Relaxed surfaces of GeGaCu6 (R-3m)

Miller indices refer to the conventional cell with roughly a = 4.1 Å, c = 20.1 Å. A slab's termination, or an adsorbate's site, needn't be the most stable one. Unless it was free, the lattice is the bulk crystal's, which may come from another functional.

A (11-20) slab (30 Cu, 5 Ga and 5 Ge atoms), relaxed in r2SCAN with the first 8 atoms held:
40
Lattice="7.1183 0 0 2.3728 6.7254 0 0 0 22.3595" pbc="T T F"
Ge 0 0 11.18
Cu 4.746 0.835 11.18
Cu 2.373 1.725 11.18
Cu 7.118 2.51 11.18
Ga 4.746 3.363 11.18
Cu 2.373 4.215 11.18
Cu 7.118 5 11.18
Cu 4.746 5.891 11.18
Ge 0 0 6.858
Ga 4.746 3.363 6.965
Cu 4.838 0.867 7.111
Cu 7.102 2.463 7.088
Cu 2.389 4.262 7.088
Cu 4.653 5.859 7.111
Cu 2.429 1.731 7.161
Cu 7.062 4.995 7.161
Ge 3.559 0 9.039
Cu 1.14 0.783 9.103
Ga 1.186 3.363 9.069
Cu 8.351 5.943 9.103
Cu 5.953 1.73 9.164
Cu 3.601 2.527 9.17
Cu 5.89 4.198 9.17
Cu 3.538 4.996 9.164
Cu 5.953 1.73 13.195
Cu 3.601 2.527 13.189
Cu 5.89 4.198 13.189
Cu 3.538 4.996 13.195
Ge 3.559 0 13.32
Cu 1.14 0.783 13.256
Ga 1.186 3.363 13.29
Cu 8.351 5.943 13.256
Cu 4.838 0.867 15.248
Cu 2.429 1.731 15.198
Cu 7.062 4.995 15.198
Cu 4.653 5.859 15.248
Cu 7.102 2.463 15.271
Cu 2.389 4.262 15.271
Ga 4.746 3.363 15.394
Ge 0 0 15.501

A (01-18) slab (30 Cu, 5 Ga and 5 Ge atoms), relaxed in r2SCAN with the first 8 atoms held:
40
Lattice="4.1097 0 0 0 11.6323 0 0 0 22.4428" pbc="T T F"
Ge 0 0.016 11.221
Cu 2.055 1.467 11.217
Cu 2.055 4.372 11.212
Ga 0 5.833 11.221
Cu 2.055 7.293 11.231
Cu 0 8.715 11.186
Cu 2.055 10.198 11.226
Cu 0 2.95 11.257
Ga 0 11.624 6.944
Ge 0 5.862 6.956
Cu 2.055 1.363 7.152
Cu 0 2.883 7.2
Cu 2.055 4.487 7.171
Cu 2.055 7.238 7.163
Cu 0 8.764 7.209
Cu 2.055 10.236 7.156
Ge 2.055 2.92 9.079
Ga 2.055 8.741 9.138
Cu 0 1.425 9.203
Cu 0 4.441 9.156
Cu 2.055 5.862 9.246
Cu 0 7.229 9.151
Cu 0 10.241 9.181
Cu 2.055 11.623 9.203
Cu 2.055 0.042 13.239
Cu 2.055 5.803 13.197
Cu 0 10.241 13.239
Cu 0 1.425 13.262
Ga 2.055 2.924 13.305
Cu 0 4.436 13.292
Cu 0 7.224 13.287
Ge 2.055 8.745 13.363
Cu 0 2.901 15.233
Cu 0 8.782 15.243
Cu 2.055 1.429 15.287
Cu 2.055 4.427 15.279
Cu 2.055 7.178 15.271
Cu 2.055 10.302 15.291
Ga 0 0.041 15.499
Ge 0 5.803 15.487

A (10-10) slab (54 Cu, 9 Ga and 9 Ge atoms), relaxed in r2SCAN with the first 24 atoms held:
72
Lattice="4.1097 0 0 0 20.1761 0 0 0 23.631" pbc="T T F"
Ge 2.055 0 10.629
Cu 2.055 2.51 10.629
Cu 2.055 5 10.629
Cu 2.055 7.56 10.629
Ga 2.055 10.088 10.629
Cu 2.055 12.616 10.629
Cu 2.055 15.176 10.629
Cu 2.055 17.666 10.629
Cu 0 1.725 11.816
Cu 0 4.215 11.816
Ge 0 6.725 11.816
Cu 0 9.236 11.816
Cu 0 11.725 11.816
Cu 0 14.285 11.816
Ga 0 16.813 11.816
Cu 0 19.341 11.816
Cu 2.055 0.835 13.002
Ga 2.055 3.363 13.002
Cu 2.055 5.891 13.002
Cu 2.055 8.451 13.002
Cu 2.055 10.94 13.002
Ge 2.055 13.451 13.002
Cu 2.055 15.961 13.002
Cu 2.055 18.451 13.002
Ge 0 20.028 7.148
Ga 0 9.919 7.313
Cu 0 17.548 7.342
Cu 0 2.3 7.385
Cu 0 4.835 7.413
Cu 0 7.41 7.387
Cu 0 12.408 7.361
Cu 0 14.961 7.369
Ge 2.055 6.139 7.759
Ga 2.055 16.273 7.8
Cu 2.055 1.096 8.144
Cu 2.055 3.632 8.113
Cu 2.055 8.643 8.062
Cu 2.055 11.165 8.072
Cu 2.055 13.715 8.08
Cu 2.055 18.794 8.066
Cu 0 0.969 9.538
Ga 0 3.499 9.517
Cu 0 6.105 9.546
Cu 0 8.643 9.522
Cu 0 11.154 9.541
Ge 0 13.671 9.502
Cu 0 16.234 9.5
Cu 0 18.708 9.5
Cu 0 2.297 14.09
Cu 0 4.807 14.109
Cu 0 7.346 14.085
Ga 0 9.951 14.114
Cu 0 12.482 14.093
Cu 0 14.918 14.131
Cu 0 17.393 14.131
Ge 0 19.956 14.129
Cu 2.055 9.819 15.518
Cu 2.055 12.355 15.487
Cu 2.055 2.285 15.559
Cu 2.055 4.808 15.569
Cu 2.055 14.832 15.565
Cu 2.055 19.912 15.551
Ga 2.055 17.354 15.831
Ge 2.055 7.311 15.872
Cu 0 6.041 16.244
Cu 0 8.615 16.218
Cu 0 11.151 16.246
Cu 0 1.043 16.27
Ga 0 3.531 16.318
Cu 0 16.079 16.289
Cu 0 18.666 16.262
Ge 0 13.599 16.483

A (12-38) slab (54 Cu, 9 Ga and 9 Ge atoms), relaxed in r2SCAN with the first 24 atoms held:
72
Lattice="8.2311 0 0 -4.1039 10.0691 0 0 0 23.6768" pbc="T T F"
Cu 2.033 1.667 10.631
Cu 6.178 4.195 10.646
Cu 2.073 9.232 10.649
Cu 6.221 1.697 10.672
Cu 2.077 4.201 10.654
Ga -2.04 6.717 10.651
Ge 2.075 6.717 10.651
Cu -2.028 9.238 10.657
Ga 0.012 0.005 11.838
Ge 4.127 0.005 11.838
Cu 0.024 2.526 11.844
Cu 4.125 2.52 11.836
Cu -0.019 5.025 11.818
Cu 0.025 7.559 11.841
Cu 4.126 7.553 11.833
Cu 4.169 5.054 11.859
Cu 2.077 0.847 13.028
Cu 6.178 0.841 13.02
Ge 2.075 3.362 13.025
Ga 6.191 3.362 13.025
Cu -2.028 5.883 13.031
Cu 2.073 5.877 13.023
Cu -2.07 8.382 13.005
Cu 2.117 8.411 13.046
Ge 4.152 6.871 7.215
Ga 0.005 6.882 7.3
Cu 0.009 1.874 7.416
Cu 4.13 1.88 7.418
Cu 0 4.404 7.416
Cu 4.149 4.417 7.368
Cu 0.023 9.382 7.41
Cu 4.141 9.358 7.357
Ga 2.065 0.574 7.841
Ge 6.188 0.559 7.796
Cu 2.077 5.643 8.045
Cu 2.068 3.111 8.078
Cu -2.039 8.128 8.078
Cu 2.089 8.136 8.074
Cu 6.191 3.084 8.163
Cu -2.041 5.627 8.171
Cu -0.017 0.58 9.531
Ga 0.033 3.168 9.541
Ge 4.108 3.219 9.524
Cu 0.005 8.178 9.534
Cu 4.163 8.165 9.527
Cu 4.147 0.634 9.563
Cu 0.046 5.693 9.563
Cu 4.104 5.72 9.557
Cu -0.013 1.913 14.15
Cu 4.145 1.9 14.143
Cu 0.046 4.359 14.12
Cu 4.104 4.386 14.114
Ga 4.117 6.91 14.136
Cu 0.003 9.445 14.114
Cu 4.167 9.499 14.145
Ge 0.042 6.859 14.153
Cu 6.191 4.451 15.506
Cu -2.041 6.994 15.514
Cu 2.061 1.943 15.603
Cu 6.19 1.95 15.599
Cu 2.074 4.435 15.631
Cu 2.082 6.968 15.599
Ga 2.085 9.504 15.836
Ge -2.038 9.52 15.881
Cu 0.009 0.72 16.32
Cu 4.127 0.696 16.267
Cu 0.001 5.661 16.309
Cu 4.15 5.675 16.261
Cu 0.02 8.199 16.259
Cu 4.141 8.205 16.261
Ga 4.145 3.197 16.377
Ge -0.002 3.207 16.462

A (1 0 -1 16) slab (54 Cu, 9 Ga and 9 Ge atoms), relaxed in r2SCAN with the first 24 atoms held:
72
Lattice="4.1097 0 0 0 20.1382 0 0 0 23.7317" pbc="T T F"
Cu 2.055 15.133 10.636
Ga 2.055 0.014 10.677
Cu 2.055 2.535 10.666
Cu 2.055 5.034 10.719
Cu 2.055 7.568 10.672
Ge 2.055 10.083 10.677
Cu 2.055 12.599 10.683
Cu 2.055 17.631 10.688
Cu 0 18.487 11.824
Cu 0 0.848 11.877
Ga 0 3.369 11.866
Cu 0 5.89 11.855
Cu 0 8.389 11.907
Cu 0 10.923 11.86
Ge 0 13.438 11.866
Cu 0 15.953 11.871
Cu 2.055 1.704 13.013
Cu 2.055 9.245 13.043
Cu 2.055 14.278 13.049
Cu 2.055 4.203 13.066
Ga 2.055 6.724 13.054
Cu 2.055 11.744 13.096
Ge 2.055 16.793 13.054
Cu 2.055 19.308 13.06
Ge 0 0.173 7.247
Ga 0 10.259 7.335
Cu 0 2.644 7.408
Cu 0 5.215 7.44
Cu 0 7.784 7.436
Cu 0 12.775 7.418
Cu 0 15.345 7.445
Cu 0 17.856 7.414
Ge 2.055 3.901 7.831
Ga 2.055 14.049 7.851
Cu 2.055 6.447 8.144
Cu 2.055 9.012 8.107
Cu 2.055 11.533 8.066
Cu 2.055 1.415 8.151
Cu 2.055 16.563 8.153
Cu 2.055 19.086 8.186
Cu 0 11.557 9.546
Cu 0 1.463 9.579
Cu 0 3.971 9.58
Ge 0 6.547 9.556
Cu 0 9.062 9.621
Cu 0 14.048 9.578
Ga 0 16.628 9.559
Cu 0 19.157 9.568
Cu 0 17.814 14.111
Ge 0 0.191 14.176
Cu 0 2.767 14.152
Cu 0 5.275 14.152
Cu 0 7.719 14.163
Ga 0 10.248 14.172
Cu 0 12.828 14.154
Cu 0 15.319 14.185
Cu 2.055 7.791 15.546
Cu 2.055 0.291 15.588
Cu 2.055 5.323 15.581
Cu 2.055 10.313 15.579
Cu 2.055 17.864 15.625
Cu 2.055 15.344 15.665
Ge 2.055 2.837 15.901
Ga 2.055 12.827 15.881
Cu 0 1.523 16.292
Cu 0 4.094 16.323
Cu 0 9.02 16.318
Cu 0 11.531 16.286
Cu 0 14.101 16.314
Cu 0 19.092 16.296
Ga 0 16.617 16.397
Ge 0 6.565 16.485

A (01-15) slab (48 Cu, 8 Ga and 8 Ge atoms), relaxed in r2SCAN with the first 22 atoms held:
64
Lattice="8.2195 0 0 2.0549 8.9676 0 0 0 24.8169" pbc="T T F"
Cu 4.11 6.673 10.761
Cu 8.219 6.673 10.761
Cu 2.055 5.22 11.062
Cu 6.165 5.22 11.062
Ge 4.11 3.809 11.4
Ge 8.219 3.809 11.4
Cu 2.055 2.399 11.737
Cu 6.165 2.399 11.737
Cu 4.11 0.946 12.038
Cu 8.219 0.946 12.038
Cu 4.11 8.54 12.408
Cu 8.219 8.54 12.408
Ga 2.055 7.116 12.734
Ga 6.165 7.116 12.734
Cu 4.11 5.692 13.06
Cu 8.219 5.692 13.06
Cu 2.055 4.319 13.431
Cu 6.165 4.319 13.431
Cu 4.11 2.866 13.731
Cu 8.219 2.866 13.731
Ge 2.055 1.455 14.069
Ge 6.165 1.455 14.069
Cu 6.085 4.056 7.343
Ga 3.988 2.752 7.405
Ga 8.164 2.725 7.454
Cu 6.058 1.454 7.728
Cu 1.991 1.405 7.887
Cu 4.04 0.059 8.204
Cu 8.124 0.129 8.21
Ge 6.088 6.356 8.394
Cu 3.977 7.601 8.407
Cu 8.188 7.616 8.461
Ge 1.988 6.189 8.645
Cu 1.993 3.654 8.899
Cu 4.182 4.878 8.919
Cu 8.025 4.906 8.896
Cu 6.158 3.235 9.544
Cu 3.931 2.025 9.789
Cu 8.39 2.01 9.828
Ga 6.141 0.577 10.012
Ga 2.065 0.406 10.106
Cu 2.026 8.005 10.442
Cu 6.193 7.963 10.438
Cu 0.026 0.009 14.446
Cu 6.084 8.953 14.382
Cu 8.186 7.692 14.609
Cu 4.059 7.475 14.693
Cu 1.881 6.233 14.959
Cu 6.278 6.27 14.997
Ga 4.178 4.872 15.328
Cu 2.303 3.19 15.817
Cu 6.207 3.162 15.841
Ga 8.346 4.461 15.901
Cu 8.383 1.909 16.068
Cu 4.252 1.694 16.184
Cu 2.144 0.378 16.336
Cu 6.386 0.436 16.418
Cu 8.32 6.757 16.843
Ge 2.202 8.022 16.895
Ge 6.314 8.152 16.875
Cu 2.265 5.347 17.113
Cu 6.275 5.271 17.139
Cu 4.313 6.765 17.067
Cu 4.258 3.848 17.396

A (11-20) slab (30 Cu, 5 Ga and 5 Ge atoms), relaxed in RPBE with the first 8 atoms held:
40
Lattice="7.3025 0 0 2.4342 6.9039 0 0 0 22.5722" pbc="T T F"
Ge 0 0 11.286
Cu 4.868 0.856 11.286
Cu 2.434 1.772 11.286
Cu 7.303 2.577 11.286
Ga 4.868 3.452 11.286
Cu 2.434 4.327 11.286
Cu 7.303 5.132 11.286
Cu 4.868 6.047 11.286
Ge 0 0 6.855
Ga 4.868 3.452 6.93
Cu 4.963 0.886 7.094
Cu 7.293 2.529 7.087
Cu 2.443 4.374 7.087
Cu 4.773 6.018 7.094
Cu 2.499 1.776 7.151
Cu 7.238 5.128 7.151
Ge 3.651 0 9.089
Cu 1.167 0.802 9.149
Ga 1.217 3.452 9.127
Cu 8.57 6.102 9.149
Cu 6.106 1.768 9.212
Cu 3.699 2.599 9.221
Cu 6.038 4.305 9.221
Cu 3.631 5.136 9.212
Cu 1.167 0.802 13.423
Cu 6.106 1.768 13.36
Cu 3.699 2.599 13.351
Ga 1.217 3.452 13.445
Cu 6.038 4.305 13.351
Cu 3.631 5.136 13.36
Cu 8.57 6.102 13.423
Ge 3.651 0 13.483
Cu 2.499 1.776 15.421
Cu 7.238 5.128 15.421
Cu 4.963 0.886 15.478
Cu 7.293 2.529 15.485
Cu 2.443 4.374 15.485
Cu 4.773 6.018 15.478
Ga 4.868 3.452 15.642
Ge 0 0 15.717

A (11-20) slab with H added as an adsorbate (30 Cu, 5 Ga, 5 Ge and 1 H atoms), relaxed in RPBE with the first 24 atoms held:
41
Lattice="7.3025 0 0 2.4342 6.9039 0 0 0 22.5722" pbc="T T F"
Ge 0 0 5.605
Ga 4.868 3.452 5.68
Cu 4.963 0.886 5.844
Cu 7.293 2.529 5.837
Cu 2.443 4.374 5.837
Cu 4.773 6.018 5.844
Cu 2.499 1.776 5.901
Cu 7.238 5.128 5.901
Ge 3.651 0 7.839
Cu 1.167 0.802 7.899
Ga 1.217 3.452 7.877
Cu 8.57 6.102 7.899
Cu 6.106 1.768 7.962
Cu 3.699 2.599 7.971
Cu 6.038 4.305 7.971
Cu 3.631 5.136 7.962
Ge 0 0 10.036
Cu 4.868 0.856 10.036
Cu 2.434 1.772 10.036
Cu 7.303 2.577 10.036
Ga 4.868 3.452 10.036
Cu 2.434 4.327 10.036
Cu 7.303 5.132 10.036
Cu 4.868 6.047 10.036
Cu 6.323 1.36 12.124
Cu 3.916 2.218 12.095
Cu 6.323 3.931 12.144
Cu 3.928 4.809 12.128
Ge 6.299 6.557 12.084
Cu 1.439 0.494 12.187
Ga 1.465 3.15 12.226
Cu 8.8 5.731 12.219
Cu 4.969 0.656 14.246
Cu 2.537 1.735 14.186
Cu 7.298 2.388 14.22
Ga 4.898 3.256 14.347
Cu 2.592 4.331 14.25
Cu 7.343 4.955 14.272
Cu 4.96 5.926 14.268
Ge 2.589 6.818 14.444
H 6.503 6.245 15.091

A (11-20) slab with H added as an adsorbate (30 Cu, 5 Ga, 5 Ge and 1 H atoms), relaxed in RPBE with the first 24 atoms held:
41
Lattice="7.3025 0 0 2.4342 6.9039 0 0 0 22.5722" pbc="T T F"
Ge 0 0 5.605
Ga 4.868 3.452 5.68
Cu 4.963 0.886 5.844
Cu 7.293 2.529 5.837
Cu 2.443 4.374 5.837
Cu 4.773 6.018 5.844
Cu 2.499 1.776 5.901
Cu 7.238 5.128 5.901
Ge 3.651 0 7.839
Cu 1.167 0.802 7.899
Ga 1.217 3.452 7.877
Cu 8.57 6.102 7.899
Cu 6.106 1.768 7.962
Cu 3.699 2.599 7.971
Cu 6.038 4.305 7.971
Cu 3.631 5.136 7.962
Ge 0 0 10.036
Cu 4.868 0.856 10.036
Cu 2.434 1.772 10.036
Cu 7.303 2.577 10.036
Ga 4.868 3.452 10.036
Cu 2.434 4.327 10.036
Cu 7.303 5.132 10.036
Cu 4.868 6.047 10.036
Cu 6.407 1.419 12.134
Cu 3.934 2.215 12.123
Ga 1.465 3.142 12.108
Cu 6.316 3.95 12.104
Cu 3.847 4.753 12.138
Cu 1.442 0.483 12.201
Cu 8.791 5.742 12.186
Ge 6.286 6.572 12.264
Cu 5.078 0.813 14.226
Cu 7.267 5.073 14.187
Cu 2.623 1.63 14.254
Cu 7.465 2.442 14.264
Cu 2.476 4.193 14.284
Cu 4.789 5.869 14.252
Ga 5.019 3.342 14.353
Ge 2.475 6.733 14.44
H 1.698 2.82 15.116

A (11-20) slab with H added as an adsorbate (30 Cu, 5 Ga, 5 Ge and 1 H atoms), relaxed in RPBE with the first 24 atoms held:
41
Lattice="7.3025 0 0 2.4342 6.9039 0 0 0 22.5722" pbc="T T F"
Ge 0 0 5.605
Ga 4.868 3.452 5.68
Cu 4.963 0.886 5.844
Cu 7.293 2.529 5.837
Cu 2.443 4.374 5.837
Cu 4.773 6.018 5.844
Cu 2.499 1.776 5.901
Cu 7.238 5.128 5.901
Ge 3.651 0 7.839
Cu 1.167 0.802 7.899
Ga 1.217 3.452 7.877
Cu 8.57 6.102 7.899
Cu 6.106 1.768 7.962
Cu 3.699 2.599 7.971
Cu 6.038 4.305 7.971
Cu 3.631 5.136 7.962
Ge 0 0 10.036
Cu 4.868 0.856 10.036
Cu 2.434 1.772 10.036
Cu 7.303 2.577 10.036
Ga 4.868 3.452 10.036
Cu 2.434 4.327 10.036
Cu 7.303 5.132 10.036
Cu 4.868 6.047 10.036
Cu 6.121 1.788 12.13
Cu 3.665 2.577 12.118
Ga 1.217 3.452 12.114
Cu 6.072 4.327 12.118
Cu 3.615 5.116 12.13
Cu 1.185 0.819 12.213
Cu 8.552 6.085 12.213
Ge 3.651 0 12.268
Cu 4.977 0.893 14.246
Cu 4.76 6.011 14.246
Cu 2.512 1.789 14.255
Cu 7.307 2.531 14.268
Cu 2.43 4.373 14.268
Cu 7.225 5.115 14.255
Ga 4.868 3.452 14.36
Ge 0 0 14.478
H 1.217 3.452 15.075

A (11-20) slab with S added as an adsorbate (30 Cu, 5 Ga, 5 Ge and 1 S atoms), relaxed in RPBE with the first 24 atoms held:
41
Lattice="7.3025 0 0 2.4342 6.9039 0 0 0 22.5722" pbc="T T F"
Ge 0 0 5.605
Ga 4.868 3.452 5.68
Cu 4.963 0.886 5.844
Cu 7.293 2.529 5.837
Cu 2.443 4.374 5.837
Cu 4.773 6.018 5.844
Cu 2.499 1.776 5.901
Cu 7.238 5.128 5.901
Ge 3.651 0 7.839
Cu 1.167 0.802 7.899
Ga 1.217 3.452 7.877
Cu 8.57 6.102 7.899
Cu 6.106 1.768 7.962
Cu 3.699 2.599 7.971
Cu 6.038 4.305 7.971
Cu 3.631 5.136 7.962
Ge 0 0 10.036
Cu 4.868 0.856 10.036
Cu 2.434 1.772 10.036
Cu 7.303 2.577 10.036
Ga 4.868 3.452 10.036
Cu 2.434 4.327 10.036
Cu 7.303 5.132 10.036
Cu 4.868 6.047 10.036
Cu 6.332 1.407 12.13
Cu 3.909 2.232 12.116
Cu 6.365 4.004 12.145
Cu 3.886 4.814 12.127
Cu 1.426 0.498 12.179
Ga 1.488 3.107 12.176
Cu 8.712 5.72 12.196
Ge 6.268 6.596 12.169
Cu 7.385 2.551 14.202
Cu 2.417 4.271 14.219
Cu 5.108 0.95 14.316
Cu 2.576 1.611 14.342
Ga 4.902 3.406 14.293
Cu 7.193 5.201 14.368
Cu 4.652 5.867 14.354
Ge 2.453 6.856 14.364
S 6.13 6.845 15.762

A (11-20) slab with S added as an adsorbate (30 Cu, 5 Ga, 5 Ge and 1 S atoms), relaxed in RPBE with the first 24 atoms held:
41
Lattice="7.3025 0 0 2.4342 6.9039 0 0 0 22.5722" pbc="T T F"
Ge 0 0 5.605
Ga 4.868 3.452 5.68
Cu 4.963 0.886 5.844
Cu 7.293 2.529 5.837
Cu 2.443 4.374 5.837
Cu 4.773 6.018 5.844
Cu 2.499 1.776 5.901
Cu 7.238 5.128 5.901
Ge 3.651 0 7.839
Cu 1.167 0.802 7.899
Ga 1.217 3.452 7.877
Cu 8.57 6.102 7.899
Cu 6.106 1.768 7.962
Cu 3.699 2.599 7.971
Cu 6.038 4.305 7.971
Cu 3.631 5.136 7.962
Ge 0 0 10.036
Cu 4.868 0.856 10.036
Cu 2.434 1.772 10.036
Cu 7.303 2.577 10.036
Ga 4.868 3.452 10.036
Cu 2.434 4.327 10.036
Cu 7.303 5.132 10.036
Cu 4.868 6.047 10.036
Cu 6.066 1.768 12.121
Cu 3.622 2.561 12.142
Ga 1.217 3.452 12.141
Cu 6.115 4.343 12.142
Cu 3.67 5.136 12.121
Ge 3.651 0 12.186
Cu 1.199 0.831 12.217
Cu 8.538 6.073 12.217
Cu 7.356 2.589 14.19
Cu 2.381 4.315 14.19
Cu 5.094 0.993 14.335
Ga 4.868 3.452 14.298
Cu 4.643 5.911 14.335
Ge 0 0 14.437
Cu 2.556 1.65 14.387
Cu 7.181 5.254 14.387
S 3.651 0 15.774

A (11-20) slab with S added as an adsorbate (30 Cu, 5 Ga, 5 Ge and 1 S atoms), relaxed in RPBE with the first 24 atoms held:
41
Lattice="7.3025 0 0 2.4342 6.9039 0 0 0 22.5722" pbc="T T F"
Ge 0 0 5.605
Ga 4.868 3.452 5.68
Cu 4.963 0.886 5.844
Cu 7.293 2.529 5.837
Cu 2.443 4.374 5.837
Cu 4.773 6.018 5.844
Cu 2.499 1.776 5.901
Cu 7.238 5.128 5.901
Ge 3.651 0 7.839
Cu 1.167 0.802 7.899
Ga 1.217 3.452 7.877
Cu 8.57 6.102 7.899
Cu 6.106 1.768 7.962
Cu 3.699 2.599 7.971
Cu 6.038 4.305 7.971
Cu 3.631 5.136 7.962
Ge 0 0 10.036
Cu 4.868 0.856 10.036
Cu 2.434 1.772 10.036
Cu 7.303 2.577 10.036
Ga 4.868 3.452 10.036
Cu 2.434 4.327 10.036
Cu 7.303 5.132 10.036
Cu 4.868 6.047 10.036
Ge 3.473 0.313 12.147
Cu 5.912 2.106 12.135
Cu 3.535 2.909 12.14
Cu 5.805 4.658 12.096
Cu 3.278 5.391 12.142
Cu 0.957 1.047 12.169
Ga 8.373 3.709 12.193
Cu 8.278 6.433 12.169
Cu 2.403 1.651 14.134
Cu 4.711 6.046 14.092
Cu 7.359 2.443 14.208
Cu 7.356 5.149 14.191
Cu 4.945 0.986 14.319
Cu 2.57 4.223 14.375
Ga 5.271 3.692 14.5
Ge 9.618 6.778 14.472
S 3.679 2.499 15.77

A (11-20) slab (30 Cu, 5 Ga and 5 Ge atoms), relaxed in RPBE with the first 24 atoms held:
40
Lattice="7.3025 0 0 2.4342 6.9039 0 0 0 22.5722" pbc="T T F"
Ge 0 0 5.605
Ga 4.868 3.452 5.68
Cu 4.963 0.886 5.844
Cu 7.293 2.529 5.837
Cu 2.443 4.374 5.837
Cu 4.773 6.018 5.844
Cu 2.499 1.776 5.901
Cu 7.238 5.128 5.901
Ge 3.651 0 7.839
Cu 1.167 0.802 7.899
Ga 1.217 3.452 7.877
Cu 8.57 6.102 7.899
Cu 6.106 1.768 7.962
Cu 3.699 2.599 7.971
Cu 6.038 4.305 7.971
Cu 3.631 5.136 7.962
Ge 0 0 10.036
Cu 4.868 0.856 10.036
Cu 2.434 1.772 10.036
Cu 7.303 2.577 10.036
Ga 4.868 3.452 10.036
Cu 2.434 4.327 10.036
Cu 7.303 5.132 10.036
Cu 4.868 6.047 10.036
Cu 6.346 1.422 12.091
Cu 3.935 2.259 12.097
Cu 6.29 3.959 12.108
Cu 3.865 4.81 12.098
Cu 1.395 0.492 12.181
Ga 1.459 3.151 12.184
Cu 8.786 5.772 12.19
Ge 6.271 6.589 12.234
Cu 5.053 0.769 14.205
Cu 2.59 1.666 14.166
Cu 7.376 2.412 14.206
Cu 2.529 4.267 14.229
Cu 7.306 5.011 14.189
Cu 4.836 5.888 14.238
Ga 4.948 3.323 14.37
Ge 2.518 6.788 14.46

A (01-18) slab (30 Cu, 5 Ga and 5 Ge atoms), relaxed in RPBE with the first 8 atoms held:
40
Lattice="4.2161 0 0 0 11.936 0 0 0 22.6625" pbc="T T F"
Ge 0 0.022 11.331
Cu 2.108 1.51 11.326
Cu 2.108 4.491 11.322
Ga 0 5.99 11.331
Cu 2.108 7.489 11.341
Cu 0 8.948 11.294
Cu 2.108 10.47 11.337
Cu 0 3.033 11.369
Ga 0 11.933 6.914
Ge 0 6.013 6.951
Cu 2.108 1.403 7.129
Cu 2.108 10.507 7.143
Cu 0 2.965 7.19
Cu 2.108 4.61 7.16
Cu 2.108 7.437 7.157
Cu 0 9.004 7.206
Ge 2.108 2.998 9.124
Cu 2.108 0.002 9.247
Cu 0 4.564 9.212
Cu 0 7.418 9.201
Ga 2.108 8.976 9.19
Cu 0 10.518 9.238
Cu 0 1.474 9.266
Cu 2.108 6.019 9.294
Cu 2.108 0.042 13.416
Cu 0 1.462 13.424
Cu 2.108 5.961 13.368
Cu 0 10.506 13.396
Ga 2.108 3.004 13.472
Cu 0 4.562 13.461
Cu 0 7.416 13.45
Ge 2.108 8.982 13.538
Cu 2.108 1.473 15.519
Cu 0 2.976 15.457
Cu 2.108 4.543 15.506
Cu 2.108 7.37 15.503
Cu 0 9.015 15.472
Cu 2.108 10.577 15.534
Ga 0 0.047 15.748
Ge 0 5.967 15.711

A (01-18) slab with H added as an adsorbate (60 Cu, 10 Ga, 10 Ge and 1 H atoms), relaxed in RPBE with the first 48 atoms held:
81
Lattice="8.4322 0 0 0 11.936 0 0 0 22.6625" pbc="T T F"
Ge 0 6.013 5.701
Ge 4.216 6.013 5.701
Ga 0 11.933 5.664
Ga 4.216 11.933 5.664
Cu 2.108 1.403 5.879
Cu 6.324 1.403 5.879
Cu 0 2.965 5.94
Cu 4.216 2.965 5.94
Cu 2.108 4.61 5.91
Cu 6.324 4.61 5.91
Cu 2.108 7.437 5.907
Cu 6.324 7.437 5.907
Cu 2.108 10.507 5.893
Cu 6.324 10.507 5.893
Cu 0 9.004 5.956
Cu 4.216 9.004 5.956
Ge 2.108 2.998 7.874
Ge 6.324 2.998 7.874
Ga 2.108 8.976 7.94
Ga 6.324 8.976 7.94
Cu 2.108 0.002 7.997
Cu 6.324 0.002 7.997
Cu 0 1.474 8.016
Cu 4.216 1.474 8.016
Cu 0 4.564 7.962
Cu 4.216 4.564 7.962
Cu 2.108 6.019 8.044
Cu 6.324 6.019 8.044
Cu 0 7.418 7.951
Cu 4.216 7.418 7.951
Cu 0 10.518 7.988
Cu 4.216 10.518 7.988
Cu 0 8.948 10.044
Cu 4.216 8.948 10.044
Ge 0 0.022 10.081
Ge 4.216 0.022 10.081
Cu 2.108 1.51 10.076
Cu 6.324 1.51 10.076
Cu 0 3.033 10.119
Cu 4.216 3.033 10.119
Cu 2.108 4.491 10.072
Cu 6.324 4.491 10.072
Ga 0 5.99 10.081
Ga 4.216 5.99 10.081
Cu 2.108 7.489 10.091
Cu 6.324 7.489 10.091
Cu 2.108 10.47 10.087
Cu 6.324 10.47 10.087
Cu 5.934 5.871 12.127
Cu 7.989 7.422 12.111
Cu 3.755 10.541 12.106
Cu 5.93 11.909 12.145
Cu 1.713 0.184 12.218
Cu 7.988 1.502 12.152
Ga 1.755 2.957 12.156
Cu 3.756 4.556 12.162
Cu 1.697 6.007 12.179
Cu 3.896 7.394 12.24
Cu 8.129 10.502 12.183
Cu 3.89 1.501 12.283
Ga 5.969 3.071 12.251
Cu 8.111 4.521 12.284
Ge 1.787 8.912 12.306
Ge 5.974 9.055 12.266
Cu 6.151 1.434 14.215
Cu 4.211 3.14 14.232
Cu 6.112 7.396 14.178
Cu 8.342 8.878 14.199
Cu 4.101 9.139 14.195
Cu 1.929 10.585 14.235
Cu 8.334 2.838 14.3
Cu 1.916 4.474 14.284
Cu 6.367 4.597 14.336
Cu 2.137 7.351 14.339
Cu 6.306 10.561 14.302
Cu 2.119 1.542 14.389
Ge 4.126 5.824 14.437
Ge 8.34 6.164 14.398
Ga 8.332 0.114 14.457
Ga 4.113 11.858 14.499
H 1.412 2.984 15.163
